Relaxed structures: P63mc MoN(10-11) on R-3m MoB2(10-14)

1 cell of MoN(10-11) on 2 of MoB2(10-14), with [1-210] along [1-210]; the film is strained by +5.0% and +3.7% in the plane and −2.2% along its normal. The learned potential PET-MAD placed the film on the substrate, for up to three pairs of terminations. DFT then relaxed up to 6 Å on each side of the interface, with the rest of the substrate held and the rest of the film rigid, and the same atoms of each slab alone.

The interface (40 B, 52 Mo and 32 N atoms), relaxed in r2SCAN+rVV10:
124
Lattice="-6.0189 0 0 -3.0095 -7.7869 0 0 0 38.4" pbc="T T F"
B -6.019 -5.439 6.684
B -3.01 -5.439 6.684
Mo -7.524 -7.151 6.777
Mo -4.514 -7.151 6.777
B -6.021 -1.07 6.852
B -3.011 -1.07 6.852
B -7.524 -4.935 7.253
B -4.514 -4.935 7.253
B -4.517 -1.5 7.5
B -1.507 -1.5 7.5
Mo -6.018 -3.248 7.637
Mo -3.009 -3.248 7.637
B -4.516 -0.079 8.912
B -1.506 -0.079 8.912
Mo -6.019 -6.083 8.968
Mo -3.009 -6.083 8.968
B -7.525 -4.279 9.001
B -4.515 -4.279 9.001
B -6.02 -3.922 9.806
B -3.011 -3.922 9.806
Mo -4.514 -2.092 9.9
Mo -1.505 -2.092 9.9
B -6.02 -0.293 9.962
B -3.01 -0.293 9.962
B -6.019 -6.716 11.222
B -3.01 -6.716 11.222
Mo -7.524 -4.906 11.29
Mo -4.514 -4.906 11.29
B -6.019 -3.079 11.35
B -3.01 -3.079 11.35
B -4.513 -2.715 12.149
B -1.503 -2.715 12.151
Mo -6.016 -0.9 12.248
Mo -3.011 -0.898 12.245
B -7.526 -6.892 12.286
B -4.52 -6.892 12.286
B -7.522 -5.559 13.524
B -4.511 -5.56 13.524
Mo -6.016 -3.732 13.592
Mo -3.011 -3.722 13.601
B -4.512 -1.889 13.718
B -1.502 -1.893 13.72
B -6.021 -5.74 14.532
B -3.012 -5.743 14.531
B -3.005 -1.551 14.542
B -6.013 -1.548 14.543
Mo -7.514 -7.514 14.6
Mo -4.511 -7.521 14.6
B -6.015 -4.378 15.762
B -3.017 -4.386 15.757
Mo -4.512 -2.611 15.898
Mo -1.503 -2.61 15.899
B -6.004 -0.793 16.206
B -3.002 -0.79 16.161
B -7.537 -4.711 16.535
B -4.515 -4.705 16.557
Mo -2.997 -6.36 16.848
Mo -6.018 -6.348 16.882
B -1.497 -0.382 16.938
B -4.492 -0.403 16.954
Mo -2.941 -1.246 18.458
N -2.997 -3.228 18.642
N -6.061 -3.043 18.576
Mo -7.306 -4.64 18.69
Mo -4.657 -4.648 18.75
Mo -6.059 -0.822 18.71
N -3.009 -6.295 18.938
N -6.001 -6.355 19.023
N -4.468 -1.291 20.148
N -1.529 -1.279 20.183
Mo -7.669 -6.882 20.457
Mo -4.34 -6.907 20.453
Mo -5.736 -3.005 20.564
Mo -3.109 -2.89 20.667
N -7.521 -4.65 20.844
N -4.476 -4.643 20.964
N -6.039 -7.308 21.933
N -3.001 -7.491 22.069
Mo -2.892 -5.326 22.244
Mo -4.347 -1.241 22.326
Mo -6.132 -5.043 22.449
Mo -1.698 -1.237 22.356
N -6.087 -2.796 22.628
N -3.01 -2.981 22.797
N -4.552 -5.648 23.8
N -7.537 -5.723 23.886
Mo -5.935 -7.392 24.07
Mo -1.361 -3.452 24.169
Mo -4.703 -3.399 24.173
Mo -3.152 -7.264 24.263
N -4.538 -1.155 24.459
N -1.525 -1.23 24.543
N -3.025 -3.874 25.574
N -6.028 -4.079 25.757
Mo -5.939 -1.869 25.913
Mo -7.737 -5.618 26.023
Mo -4.343 -5.604 25.969
Mo -3.135 -1.583 26.079
N -6.053 -7.16 26.221
N -3.037 -7.354 26.394
N -1.562 -2.233 27.424
N -4.559 -2.327 27.52
Mo -2.961 -3.996 27.705
Mo -4.418 -0.074 27.74
Mo -6.265 -3.916 27.824
Mo -1.718 -0.01 27.756
N -4.577 -5.542 28.134
N -7.573 -5.614 28.189
N -6.069 -0.417 29.23
N -3.048 -0.535 29.347
Mo -1.42 -2.092 29.619
Mo -4.663 -2.059 29.673
Mo -6.022 -5.955 29.812
Mo -3.093 -5.933 29.818
N -3.053 -3.769 29.92
N -6.061 -3.798 29.969
N -7.568 -6.557 31.164
N -4.557 -6.579 31.188
Mo -7.607 -4.433 31.294
Mo -4.536 -4.407 31.304
Mo -6.069 -0.621 31.282
Mo -3.099 -0.644 31.311
N -1.585 -1.971 31.712
N -4.571 -2.007 31.757

The strained slab of P63mc MoN(10-11) alone (32 Mo and 32 N atoms), relaxed in r2SCAN+rVV10:
64
Lattice="-6.0189 0 0 -3.0095 -7.7869 0 0 0 26.88" pbc="T T F"
N -3.022 -3.289 6.799
N -6.034 -3.096 6.773
Mo -7.465 -4.516 7.236
Mo -4.588 -4.505 7.233
N -6.058 -6.314 7.322
Mo -6.059 -0.654 7.292
Mo -3.037 -0.58 7.264
N -3.035 -6.308 7.384
N -4.536 -1.36 8.554
N -1.57 -1.335 8.579
Mo -7.603 -6.961 8.724
Mo -4.512 -6.958 8.704
Mo -5.976 -3.114 8.815
Mo -3.161 -3.043 8.888
N -7.603 -4.625 9.216
N -4.543 -4.664 9.303
N -6.048 -7.269 10.309
N -3.025 -7.345 10.389
Mo -4.301 -1.171 10.739
Mo -2.919 -5.071 10.773
Mo -6.146 -4.963 10.842
Mo -1.659 -1.116 10.774
N -6.059 -2.747 10.971
N -3.029 -2.86 11.085
N -7.563 -5.694 12.249
N -4.579 -5.619 12.163
Mo -5.961 -7.363 12.434
Mo -4.729 -3.369 12.537
Mo -1.387 -3.423 12.533
Mo -3.178 -7.235 12.626
N -4.564 -1.126 12.822
N -1.551 -1.2 12.907
N -3.051 -3.845 13.938
N -6.054 -4.049 14.12
Mo -4.37 -5.574 14.333
Mo -5.965 -1.84 14.276
Mo -7.763 -5.589 14.387
Mo -3.161 -1.554 14.442
N -6.079 -7.13 14.584
N -3.063 -7.325 14.757
N -1.588 -2.204 15.787
N -4.585 -2.298 15.884
Mo -4.753 -7.767 16.119
Mo -2.987 -3.967 16.068
Mo -4.444 -0.044 16.103
Mo -6.291 -3.887 16.187
N -4.604 -5.513 16.498
N -7.599 -5.585 16.553
N -6.096 -0.388 17.593
N -3.074 -0.506 17.71
Mo -1.446 -2.063 17.982
Mo -4.689 -2.029 18.036
Mo -6.048 -5.926 18.175
Mo -3.119 -5.904 18.181
N -6.088 -3.769 18.332
N -3.079 -3.74 18.283
N -7.594 -6.528 19.527
N -4.583 -6.55 19.551
Mo -6.095 -0.591 19.645
Mo -7.634 -4.404 19.657
Mo -4.563 -4.378 19.667
Mo -3.126 -0.615 19.674
N -4.597 -1.978 20.12
N -1.611 -1.941 20.076
